Relaxed structures from a DFT study of a Si vacancy near the interface of SiO2 on Si(001) under 1.5% biaxial compression

They can include metastable forms and reference structures, such as a clean host or a free molecule. Learned potentials proposed many of the starting structures, and made any amorphous part.

A periodic cell (H6O69Si132, net moment 2 μB), relaxed in r2SCAN:
207
Lattice="10.7253 0 0 0 10.7253 0 0.5164 0.1638 30.357" pbc="T T T"
O 8.184 2.704 0.247
O 2.771 8.101 0.157
Si 4.364 4.07 0.64
Si 1.623 7.017 0.621
Si 3.885 9.217 0.634
Si 1.27 1.348 0.741
Si 7.143 1.557 0.807
Si 9.296 3.77 0.832
Si 7.33 7.314 0.811
Si 9.005 9.018 0.819
Si 2.778 5.349 1.876
Si 2.799 0.091 1.986
Si 8.21 5.486 2.007
Si 0.103 8.12 2.02
Si 5.482 8.133 2
Si 5.606 2.769 2.105
Si 8.185 0.018 2.189
Si 10.747 2.625 2.225
Si 4.143 6.696 3.326
Si 4.166 1.409 3.379
Si 1.462 4.067 3.38
Si 9.575 6.732 3.443
Si 1.446 9.482 3.388
Si 6.892 4.156 3.457
Si 6.736 9.46 3.479
Si 9.475 1.337 3.631
Si 2.792 8.077 4.714
Si 5.451 0.09 4.836
Si 2.815 2.74 4.759
Si 0.16 5.396 4.829
Si 5.485 5.437 4.801
Si 8.16 8.083 4.772
Si 8.17 2.815 4.898
Si 0.151 10.731 4.884
Si 4.112 9.417 6.137
Si 1.479 1.408 6.173
Si 6.809 1.429 6.192
Si 4.151 4.074 6.156
Si 1.479 6.758 6.181
Si 6.839 6.768 6.196
Si 9.497 9.392 6.196
Si 9.53 4.155 6.292
Si 2.81 0.046 7.521
Si 8.158 0.047 7.531
Si 2.823 5.413 7.548
Si 5.473 8.105 7.536
Si 10.851 2.714 7.574
Si 5.494 2.764 7.56
Si 10.831 8.073 7.592
Si 8.199 5.567 7.709
Si 9.516 1.335 8.933
Si 4.143 1.392 8.877
Si 1.464 4.07 8.909
Si 6.871 4.073 8.939
Si 4.181 6.732 8.935
Si 1.493 9.414 8.893
Si 6.822 9.435 8.883
Si 9.485 7.007 9.22
Si 2.795 2.69 10.29
Si 8.177 2.681 10.308
Si 5.545 5.399 10.308
Si 10.842 5.396 10.317
Si 2.802 8.051 10.291
Si 10.795 10.621 10.277
Si 5.462 10.762 10.255
Si 9.372 8.944 11.258
Si 1.464 1.271 11.613
Si 4.146 9.418 11.641
Si 6.805 1.318 11.655
Si 4.213 3.989 11.651
Si 9.551 3.998 11.682
Si 1.543 6.619 11.679
Si 6.93 6.714 11.665
Si 8.109 10.443 12.745
Si 10.755 7.898 12.887
Si 5.521 8.057 12.936
Si 10.898 2.602 12.996
Si 5.496 2.67 13.107
Si 2.91 5.297 13.055
Si 8.203 5.33 13.055
Si 2.803 10.725 13.057
Si 9.451 1.111 14.084
Si 1.386 9.236 14.201
Si 1.552 3.929 14.387
Si 4.267 6.719 14.358
Si 6.814 9.327 14.38
Si 4.137 1.336 14.509
Si 6.869 4.034 14.473
Si 9.527 6.645 14.465
Si 10.728 10.513 15.52
Si 8.248 2.491 15.566
Si 2.763 7.997 15.611
Si 10.93 5.264 15.737
Si 5.733 5.619 15.834
Si 8.149 8.015 15.805
Si 5.501 10.68 15.806
Si 3.018 2.865 15.927
O 1.053 0.831 16.225
Si 9.913 3.512 16.857
Si 4.186 4.502 17.046
Si 1.771 6.429 17.033
Si 3.906 9.442 17.019
Si 7.15 1.083 17.07
Si 9.285 9.556 17.081
Si 0.795 1.929 17.391
O 2.315 2.511 17.428
Si 6.823 6.998 17.468
O 2.99 5.492 17.583
O 8.223 10.691 17.615
H 3.001 10.405 17.704
H 9.379 3.863 18.181
O 6.665 1.938 18.371
O 4.936 3.932 18.371
O 1.123 7.105 18.362
O 9.85 8.827 18.437
Si 5.243 8.379 18.575
O 10.984 1.154 18.706
Si 6.227 3.309 19.1
O 9.485 6.259 19.143
Si 10.51 7.522 19.146
O 7.469 4.352 19.168
Si 7.901 5.913 19.352
O 5.824 9.67 19.439
O 4.618 7.364 19.718
Si 10.728 1.198 20.299
O 5.783 2.997 20.604
O 10.933 7.943 20.647
O 9.151 1.148 20.711
O 0.64 2.567 20.833
O 7.652 6.264 20.937
Si 5.507 10.222 20.937
O 0.7 10.589 20.907
O 4.493 0.75 21.01
O 3.199 2.994 21.254
Si 4.442 7.491 21.331
Si 4.625 2.297 21.475
Si 10.785 9.259 21.574
O 6.884 10.723 21.592
O 1.439 4.882 21.749
O 2.925 7.118 21.729
Si 8.447 0.206 21.839
Si 1.703 3.272 21.81
O 4.819 9.008 21.761
O 9.194 9.496 21.797
O 5.402 6.484 22.14
Si 6.923 6.005 22.37
Si 2.234 5.973 22.634
O 6.942 4.447 22.827
O 5.127 2.469 23.009
O 0.791 9.052 22.987
O 8.642 0.855 23.301
O 1.453 2.643 23.278
O 3.383 5.146 23.416
O 7.559 6.867 23.588
Si 6.144 3.439 23.823
O 1.301 6.624 23.774
H 1.899 3.014 24.045
Si 0.633 8.024 24.217
O 9.815 7.741 24.508
Si 8 1.147 24.748
O 7.151 2.516 24.675
O 5.318 4.323 24.901
Si 3.872 5.028 24.941
Si 8.415 7.114 24.94
O 7.053 10.629 25.205
O 1.31 8.649 25.521
O 2.753 4.077 25.633
O 3.971 6.476 25.636
O 8.614 5.712 25.741
O 9.217 1.363 25.788
O 7.747 8.181 25.962
O 5.259 8.773 26.068
Si 6.742 9.417 26.237
H 2.788 10.546 26.287
O 0.741 2.64 26.486
Si 4.399 7.571 26.75
Si 2.052 9.37 26.758
Si 9.968 2.196 26.942
Si 2.024 3.499 26.949
Si 8.824 5.147 27.245
O 9.15 3.559 27.256
O 3.08 8.262 27.377
O 3.062 2.531 27.717
O 5.183 4.126 27.74
O 6.879 10.016 27.745
O 1.647 4.735 27.913
O 10.049 5.97 27.947
O 5.252 6.793 27.89
O 0.969 9.826 27.865
O 5.365 1.434 28.047
O 7.479 5.381 28.099
O 10.099 1.213 28.223
Si 4.523 2.772 28.357
Si 5.909 5.417 28.428
Si 6.103 0.213 28.825
Si 0.571 5.476 28.863
Si 10.81 10.658 28.925
O 1.333 6.673 29.634
O 9.729 9.655 29.599
O 5.021 10.031 29.619
H 7.575 7.248 29.73
O 7.129 0.883 29.869
O 10.72 4.409 29.922
O 4.417 3.041 29.952
O 5.69 5.313 30.04
O 0.986 0.427 30.167
H 2.303 2.537 30.189

A periodic cell (H6O69Si132, charge +1, net moment 1 μB), relaxed in r2SCAN:
207
Lattice="10.7253 0 0 0 10.7253 0 0.5164 0.1638 30.357" pbc="T T T"
O 2.783 8.07 0.145
O 8.199 2.673 0.237
Si 4.372 4.038 0.609
Si 1.633 6.986 0.594
Si 3.898 9.189 0.608
Si 1.278 1.308 0.715
Si 7.152 1.525 0.779
Si 9.315 3.737 0.808
Si 7.342 7.266 0.781
Si 9.012 8.969 0.78
Si 2.787 5.314 1.844
Si 2.811 0.058 1.967
Si 8.223 5.445 1.988
Si 0.115 8.087 1.997
Si 5.498 8.098 1.968
Si 5.611 2.734 2.078
Si 8.189 10.691 2.147
Si 0.043 2.593 2.2
Si 4.161 6.656 3.278
Si 4.174 1.379 3.359
Si 1.484 4.03 3.352
Si 6.903 4.11 3.429
Si 9.59 6.694 3.418
Si 1.466 9.442 3.366
Si 6.738 9.428 3.457
Si 9.496 1.267 3.569
Si 2.832 8.038 4.679
Si 8.167 8.05 4.74
Si 5.449 0.058 4.828
Si 2.825 2.705 4.752
Si 8.18 2.72 4.829
Si 0.185 5.354 4.798
Si 5.487 5.395 4.76
Si 0.169 10.692 4.857
Si 4.165 4.045 6.139
Si 1.531 6.713 6.13
Si 6.836 6.727 6.14
Si 4.118 9.388 6.139
Si 1.494 1.36 6.162
Si 6.807 1.399 6.181
Si 9.566 4.024 6.188
Si 9.504 9.36 6.158
Si 2.859 5.393 7.547
Si 8.176 5.384 7.531
Si 0.147 8.035 7.511
Si 5.503 8.067 7.533
Si 2.787 10.717 7.546
Si 8.187 10.753 7.517
Si 0.147 2.661 7.574
Si 5.494 2.738 7.563
Si 9.504 1.318 8.95
Si 4.143 1.358 8.867
Si 1.504 4.026 8.885
Si 6.864 4.064 8.941
Si 4.2 6.736 8.947
Si 9.573 6.683 8.865
Si 1.433 9.37 8.923
Si 6.812 9.463 8.862
Si 2.832 2.684 10.31
Si 8.17 2.685 10.316
Si 10.863 5.349 10.297
Si 5.678 5.532 10.322
Si 2.802 8.057 10.297
Si 10.68 10.539 10.313
Si 5.478 10.762 10.294
Si 9.107 8.974 11.53
Si 1.417 1.256 11.608
Si 4.255 4.09 11.643
Si 6.776 1.378 11.691
Si 9.537 4.016 11.685
Si 1.491 6.661 11.662
Si 7.154 6.993 11.658
Si 4.13 9.435 11.659
Si 10.708 7.911 12.932
Si 8.04 10.582 12.921
Si 10.893 2.633 13.001
Si 2.888 5.355 13.038
Si 5.549 8.123 12.957
Si 5.474 2.744 13.126
Si 8.23 5.408 13.055
Si 2.783 10.756 13.066
Si 9.446 1.214 14.172
Si 1.361 9.272 14.208
Si 4.269 6.764 14.343
Si 1.552 3.967 14.377
Si 4.117 1.383 14.514
Si 6.866 4.116 14.469
Si 9.529 6.665 14.532
Si 6.755 9.391 14.479
Si 10.723 10.556 15.547
Si 8.231 2.593 15.627
Si 2.763 8.04 15.603
Si 10.943 5.277 15.765
Si 5.723 5.676 15.835
Si 8.137 8.057 15.84
Si 3.01 2.912 15.93
Si 5.44 10.744 15.875
O 1.074 0.859 16.234
Si 9.927 3.548 16.92
Si 4.185 4.546 17.049
Si 1.777 6.47 17.034
Si 7.123 1.141 17.101
Si 3.858 9.475 17.062
Si 9.276 9.605 17.108
Si 0.807 1.946 17.412
O 2.317 2.556 17.43
Si 6.811 7.031 17.486
O 2.998 5.542 17.591
O 8.212 10.75 17.605
H 2.919 10.386 17.77
H 9.459 3.92 18.262
O 1.109 7.169 18.335
O 6.654 1.965 18.42
O 4.945 3.968 18.359
O 9.836 8.882 18.464
Si 5.227 8.402 18.59
O 11.002 1.151 18.713
Si 6.221 3.352 19.121
O 9.479 6.307 19.133
O 7.474 4.383 19.158
Si 10.507 7.568 19.152
Si 7.902 5.942 19.364
O 5.819 9.694 19.435
O 4.618 7.38 19.728
Si 10.734 1.209 20.308
O 5.759 3.067 20.621
O 10.95 7.969 20.648
O 9.155 1.151 20.704
O 0.631 2.593 20.819
O 7.657 6.277 20.945
Si 5.511 10.245 20.939
O 0.715 10.611 20.927
O 4.511 0.783 20.997
O 3.186 2.999 21.267
Si 4.444 7.511 21.344
Si 4.62 2.324 21.486
Si 10.801 9.277 21.59
O 6.894 10.728 21.588
O 1.439 4.902 21.739
O 2.929 7.134 21.737
Si 8.456 0.214 21.841
Si 1.688 3.291 21.811
O 4.815 9.034 21.759
O 9.209 9.508 21.806
O 5.411 6.507 22.148
Si 6.926 6.014 22.38
Si 2.24 5.981 22.633
O 6.947 4.456 22.835
O 5.131 2.478 23.017
O 0.809 9.057 22.998
O 8.645 0.873 23.298
O 1.415 2.664 23.274
O 3.391 5.144 23.404
O 7.571 6.876 23.59
Si 6.152 3.445 23.832
O 1.315 6.624 23.782
H 1.873 3.018 24.043
Si 0.648 8.024 24.223
O 9.831 7.74 24.51
Si 7.996 1.142 24.746
O 7.152 2.516 24.685
O 5.324 4.331 24.906
Si 3.869 5.02 24.933
Si 8.432 7.109 24.939
O 7.052 10.614 25.185
O 1.327 8.643 25.528
O 2.754 4.052 25.61
O 3.949 6.462 25.642
O 8.629 5.699 25.73
O 9.207 1.337 25.798
O 7.764 8.17 25.965
O 5.27 8.746 26.044
Si 6.748 9.4 26.215
H 2.809 10.547 26.279
O 0.742 2.612 26.47
Si 4.404 7.558 26.741
Si 2.077 9.371 26.754
Si 9.97 2.175 26.936
Si 2.024 3.474 26.924
Si 8.83 5.129 27.231
O 9.161 3.543 27.253
O 3.103 8.268 27.383
O 3.06 2.509 27.699
O 5.181 4.107 27.725
O 6.881 9.995 27.726
O 1.649 4.713 27.887
O 10.047 5.954 27.946
O 5.258 6.777 27.882
O 0.996 9.827 27.866
O 5.366 1.414 28.023
O 7.482 5.358 28.082
O 10.108 1.2 28.228
Si 4.522 2.75 28.331
Si 5.912 5.396 28.405
Si 6.105 0.194 28.797
Si 0.578 5.453 28.838
Si 10.809 10.634 28.913
O 1.343 6.648 29.612
O 9.729 9.611 29.566
O 5.025 10.015 29.603
H 7.584 7.194 29.705
O 7.132 0.863 29.843
O 4.418 3.011 29.931
O 10.741 4.384 29.909
O 5.7 5.285 30.023
H 2.311 2.47 30.135
O 0.954 0.378 30.193

A periodic cell (H6O69Si132, charge -2), relaxed in r2SCAN:
207
Lattice="10.7253 0 0 0 10.7253 0 0.5164 0.1638 30.357" pbc="T T T"
O 2.733 8.029 0.157
O 8.151 2.625 0.252
Si 1.59 6.946 0.645
Si 4.328 4.003 0.66
Si 3.846 9.143 0.656
Si 1.235 1.261 0.773
Si 7.105 1.484 0.826
Si 7.281 7.213 0.835
Si 8.956 8.921 0.813
Si 9.263 3.685 0.853
Si 2.738 5.271 1.887
Si 8.168 5.386 2.037
Si 0.054 8.039 2.031
Si 5.433 8.049 2.021
Si 2.752 10.723 2.025
Si 5.56 2.687 2.119
Si 10.701 2.53 2.25
Si 8.131 10.635 2.181
Si 4.125 1.329 3.406
Si 1.425 3.984 3.389
Si 4.084 6.617 3.351
Si 1.389 9.384 3.426
Si 6.856 4.038 3.496
Si 9.527 6.651 3.462
Si 6.684 9.376 3.503
Si 9.43 1.196 3.626
Si 2.768 2.658 4.78
Si 0.118 5.305 4.832
Si 5.443 5.357 4.804
Si 2.718 7.977 4.762
Si 8.109 8.002 4.797
Si 8.11 2.617 4.906
Si 0.088 10.619 4.935
Si 5.394 10.726 4.869
Si 1.435 1.313 6.194
Si 4.108 4.005 6.161
Si 9.498 3.964 6.21
Si 1.376 6.682 6.239
Si 6.783 6.685 6.207
Si 4.048 9.332 6.167
Si 6.764 1.267 6.288
Si 9.419 9.292 6.27
Si 2.781 5.349 7.548
Si 10.818 2.616 7.594
Si 5.433 2.679 7.564
Si 8.158 5.324 7.553
Si 5.433 8.06 7.557
Si 2.729 10.675 7.569
Si 10.674 7.931 7.695
Si 8.067 10.581 7.694
Si 4.087 1.335 8.892
Si 1.46 3.988 8.91
Si 6.795 4.018 8.92
Si 4.136 6.682 8.924
Si 1.366 9.333 8.943
Si 9.452 1.271 8.97
Si 6.765 9.17 9.143
Si 9.256 6.64 9.154
Si 5.442 10.764 10.247
Si 2.842 2.713 10.297
Si 8.154 2.694 10.316
Si 10.844 5.32 10.259
Si 5.708 5.582 10.278
Si 2.793 8.056 10.292
Si 10.727 10.602 10.357
Si 7.494 7.414 10.919
Si 1.461 1.313 11.613
Si 4.292 4.135 11.581
Si 1.464 6.666 11.635
Si 9.253 9.149 11.604
Si 4.131 9.46 11.65
Si 6.769 1.366 11.668
Si 9.543 4.029 11.689
Si 5.761 8.153 12.677
Si 8.222 5.615 12.803
Si 10.783 7.992 12.949
Si 10.926 2.68 12.998
Si 2.939 5.409 12.981
Si 8.118 10.686 12.954
Si 2.819 0.076 13.058
Si 5.516 2.801 13.079
Si 9.489 1.307 14.217
Si 4.416 6.865 14.156
Si 1.44 9.314 14.222
Si 1.605 4.027 14.341
Si 6.968 4.24 14.312
Si 9.534 6.685 14.438
Si 6.772 9.405 14.38
Si 4.166 1.438 14.485
Si 2.903 8.075 15.522
Si 10.771 10.593 15.534
Si 8.259 2.727 15.607
Si 10.981 5.35 15.702
Si 5.766 5.724 15.713
Si 8.162 8.092 15.766
Si 5.503 10.777 15.813
Si 3.045 2.957 15.899
O 1.114 0.859 16.295
Si 9.983 3.634 16.895
Si 1.846 6.527 16.938
Si 7.165 1.208 17.033
Si 4.235 4.614 16.953
Si 3.944 9.505 17.026
Si 9.287 9.643 17.039
Si 0.84 2.014 17.393
O 2.354 2.614 17.418
Si 6.847 7.047 17.418
O 3.051 5.597 17.548
O 8.26 0.097 17.563
H 2.985 10.379 17.757
O 1.147 7.233 18.245
H 9.596 4.011 18.265
O 5.019 4.056 18.275
O 6.671 1.985 18.395
O 9.838 8.925 18.424
Si 5.293 8.412 18.547
O 11.035 1.268 18.741
Si 6.257 3.397 19.048
O 9.52 6.348 19.121
Si 10.544 7.611 19.061
O 7.533 4.396 19.152
Si 7.936 5.972 19.302
O 5.901 9.685 19.44
O 4.669 7.409 19.722
Si 10.724 1.263 20.312
O 5.743 3.137 20.552
O 11.007 8.007 20.571
O 9.143 1.184 20.718
O 4.531 0.82 20.915
O 0.586 2.627 20.916
O 7.679 6.287 20.911
Si 5.527 10.274 20.897
O 0.696 10.655 20.93
O 3.172 3.013 21.236
Si 4.483 7.555 21.323
Si 4.627 2.361 21.404
Si 10.789 9.286 21.521
O 6.878 10.77 21.616
O 2.977 7.145 21.739
O 4.797 9.092 21.74
O 9.185 9.491 21.715
Si 8.453 0.206 21.818
Si 1.7 3.316 21.836
O 1.456 4.93 21.774
O 5.461 6.592 22.175
Si 6.968 6.047 22.347
Si 2.28 6.01 22.642
O 6.938 4.491 22.829
O 5.133 2.498 22.945
O 0.745 9.056 22.959
O 8.675 0.777 23.315
O 1.487 2.701 23.316
O 3.416 5.154 23.419
O 7.669 6.875 23.561
Si 6.149 3.442 23.784
O 1.365 6.67 23.793
H 1.95 3.077 24.071
Si 0.67 8.063 24.218
O 7.163 2.49 24.601
O 9.885 7.734 24.619
Si 7.988 1.11 24.73
O 5.315 4.269 24.906
Si 3.877 4.991 24.949
Si 8.456 7.107 24.955
O 7.014 10.614 25.205
O 1.401 8.757 25.458
O 2.735 4.049 25.624
O 3.974 6.427 25.661
O 9.183 1.325 25.794
O 8.609 5.696 25.752
O 7.741 8.173 25.946
O 5.244 8.726 26.075
Si 6.72 9.392 26.236
H 2.845 10.565 26.442
O 0.718 2.593 26.472
Si 4.388 7.528 26.772
Si 2.071 9.371 26.791
Si 9.948 2.148 26.945
Si 1.996 3.458 26.939
O 9.134 3.517 27.245
Si 8.803 5.105 27.252
O 3.06 8.214 27.383
O 3.033 2.488 27.7
O 5.149 4.077 27.739
O 6.842 9.977 27.746
O 1.602 4.684 27.904
O 5.235 6.748 27.913
O 0.926 9.763 27.858
O 5.317 1.375 28.049
O 10.016 5.92 27.972
O 7.444 5.319 28.084
O 10.082 1.157 28.217
Si 4.488 2.722 28.362
Si 5.88 5.358 28.444
Si 6.057 0.158 28.841
Si 0.536 5.409 28.888
Si 10.772 10.591 28.935
O 1.307 6.601 29.644
O 9.688 9.585 29.59
O 4.981 9.968 29.63
H 7.518 7.149 29.755
O 7.089 0.835 29.864
O 4.374 2.99 29.948
O 10.683 4.328 29.927
O 5.666 5.237 30.047
O 0.957 0.355 30.164
H 2.283 2.443 30.219

A periodic cell (H6O69Si132, charge -3, net moment 1 μB), relaxed in r2SCAN:
207
Lattice="10.7253 0 0 0 10.7253 0 0.5164 0.1638 30.357" pbc="T T T"
O 2.774 8.063 0.133
O 8.186 2.666 0.23
Si 1.633 6.98 0.639
Si 3.889 9.173 0.644
Si 4.371 4.031 0.661
Si 1.288 1.312 0.758
Si 7.15 1.521 0.822
Si 9.299 3.721 0.848
Si 7.349 7.267 0.811
Si 9.017 8.973 0.83
Si 2.78 5.303 1.875
Si 2.807 0.045 2.001
Si 8.223 5.44 2.017
Si 0.114 8.08 2.033
Si 5.492 8.083 1.992
Si 5.612 2.726 2.119
Si 10.74 2.558 2.237
Si 8.186 10.694 2.19
Si 4.158 6.647 3.32
Si 4.173 1.364 3.398
Si 1.462 4.015 3.38
Si 1.456 9.436 3.41
Si 6.909 4.102 3.475
Si 9.581 6.69 3.459
Si 6.736 9.413 3.484
Si 9.479 1.259 3.651
Si 2.803 8.012 4.712
Si 2.816 2.693 4.773
Si 0.176 5.347 4.833
Si 5.503 5.402 4.806
Si 8.156 8.045 4.786
Si 5.454 0.042 4.856
Si 8.197 2.752 4.909
Si 0.141 10.648 4.927
Si 4.099 9.368 6.148
Si 1.476 1.357 6.191
Si 6.828 1.372 6.214
Si 4.165 4.031 6.159
Si 6.888 6.681 6.214
Si 1.452 6.764 6.187
Si 9.495 4.145 6.29
Si 9.548 9.248 6.26
Si 2.807 5.381 7.515
Si 5.49 8.053 7.508
Si 8.185 10.687 7.531
Si 5.523 2.739 7.573
Si 10.851 2.714 7.555
Si 2.756 10.678 7.555
Si 10.607 7.682 7.715
Si 8.431 5.734 7.767
Si 6.949 4.144 8.828
Si 1.348 9.245 8.806
Si 4.14 1.344 8.851
Si 9.513 1.329 8.915
Si 1.414 4.109 8.923
Si 4.163 6.706 8.909
Si 6.89 9.301 8.917
Si 8.349 7.702 9.976
Si 10.688 5.593 10.097
Si 2.795 2.696 10.236
Si 2.766 8.044 10.249
Si 10.839 10.638 10.24
Si 5.5 10.735 10.222
Si 8.181 2.73 10.261
Si 5.538 5.351 10.255
Si 9.421 9.213 11.473
Si 1.474 1.302 11.582
Si 6.805 1.366 11.618
Si 4.186 4.004 11.616
Si 9.6 4.09 11.57
Si 1.455 6.605 11.58
Si 6.91 6.726 11.57
Si 4.131 9.423 11.59
Si 10.885 2.666 12.935
Si 10.793 7.944 12.893
Si 5.518 8.075 12.889
Si 8.116 10.615 12.86
Si 2.875 5.352 12.99
Si 8.206 5.351 12.982
Si 2.812 10.749 13.024
Si 5.487 2.705 13.075
Si 9.461 1.255 14.154
Si 1.404 9.276 14.207
Si 1.548 3.967 14.336
Si 4.243 6.768 14.307
Si 6.879 4.084 14.429
Si 9.516 6.674 14.417
Si 6.787 9.365 14.359
Si 4.139 1.364 14.485
Si 10.731 10.563 15.504
Si 8.239 2.601 15.631
Si 2.778 8.046 15.615
Si 10.937 5.308 15.699
Si 5.717 5.662 15.773
Si 8.143 8.044 15.769
Si 5.496 10.715 15.808
Si 3.011 2.904 15.881
O 1.069 0.818 16.288
Si 9.938 3.588 16.887
Si 4.187 4.54 16.986
Si 1.781 6.461 16.997
Si 3.922 9.471 17.041
Si 9.279 9.583 17.039
Si 7.152 1.117 17.067
Si 0.807 1.979 17.378
O 2.326 2.562 17.41
Si 6.821 7.012 17.428
O 2.998 5.522 17.57
O 8.231 10.724 17.612
H 3.024 10.401 17.784
O 4.943 3.948 18.315
H 9.534 3.946 18.259
O 6.655 1.924 18.415
O 1.121 7.104 18.352
O 9.851 8.856 18.415
Si 5.274 8.383 18.559
O 11.005 1.244 18.735
Si 6.218 3.332 19.062
Si 10.505 7.544 19.103
O 7.473 4.361 19.152
O 9.473 6.29 19.15
Si 7.884 5.935 19.308
O 5.872 9.661 19.458
O 4.665 7.376 19.742
Si 10.707 1.237 20.304
O 5.743 3.074 20.581
O 10.938 7.965 20.615
O 9.126 1.166 20.712
O 0.584 2.589 20.922
O 7.632 6.26 20.916
Si 5.51 10.245 20.92
O 0.672 10.62 20.911
O 4.502 0.782 20.963
O 3.165 2.987 21.262
Si 4.468 7.524 21.339
Si 4.615 2.325 21.439
Si 10.764 9.269 21.537
O 6.863 10.754 21.627
O 2.953 7.129 21.738
Si 8.435 0.211 21.83
Si 1.687 3.29 21.846
O 1.442 4.903 21.767
O 4.793 9.056 21.765
O 9.168 9.495 21.762
O 5.432 6.558 22.203
Si 6.946 6.024 22.36
Si 2.252 5.992 22.638
O 6.935 4.466 22.833
O 5.122 2.48 22.979
O 0.759 9.061 22.959
O 8.661 0.826 23.306
O 1.467 2.691 23.331
O 3.392 5.152 23.421
O 7.656 6.862 23.561
Si 6.141 3.435 23.804
O 1.32 6.65 23.774
H 1.923 3.078 24.085
Si 0.663 8.059 24.211
O 7.149 2.496 24.638
O 9.865 7.771 24.591
Si 8 1.128 24.742
O 5.313 4.296 24.9
Si 3.872 5.013 24.949
Si 8.454 7.111 24.948
O 7.048 10.612 25.199
O 1.412 8.723 25.452
O 2.742 4.064 25.625
O 3.976 6.457 25.644
O 8.645 5.703 25.735
O 9.212 1.352 25.781
O 7.737 8.165 25.946
O 5.255 8.752 26.072
Si 6.738 9.402 26.242
H 2.855 10.561 26.38
O 0.744 2.614 26.481
Si 4.402 7.548 26.767
Si 2.082 9.378 26.77
Si 9.971 2.172 26.946
Si 2.025 3.476 26.954
O 9.152 3.539 27.232
Si 8.837 5.129 27.246
O 3.074 8.234 27.377
O 3.075 2.508 27.695
O 5.187 4.1 27.723
O 6.88 9.998 27.74
O 0.934 9.799 27.814
O 1.644 4.713 27.905
O 10.06 5.943 27.945
O 5.256 6.764 27.892
O 5.365 1.4 28.027
O 7.474 5.358 28.061
O 10.094 1.181 28.21
Si 4.534 2.744 28.357
Si 5.913 5.382 28.436
Si 6.098 0.187 28.839
Si 0.573 5.443 28.886
Si 10.818 10.629 28.926
O 1.337 6.642 29.631
O 9.748 9.629 29.598
O 5.013 9.995 29.604
H 7.603 7.209 29.723
O 7.129 0.866 29.856
O 4.434 3.012 29.938
O 10.712 4.354 29.905
O 5.707 5.264 30.034
O 1.054 0.411 30.099
H 2.323 2.52 30.223
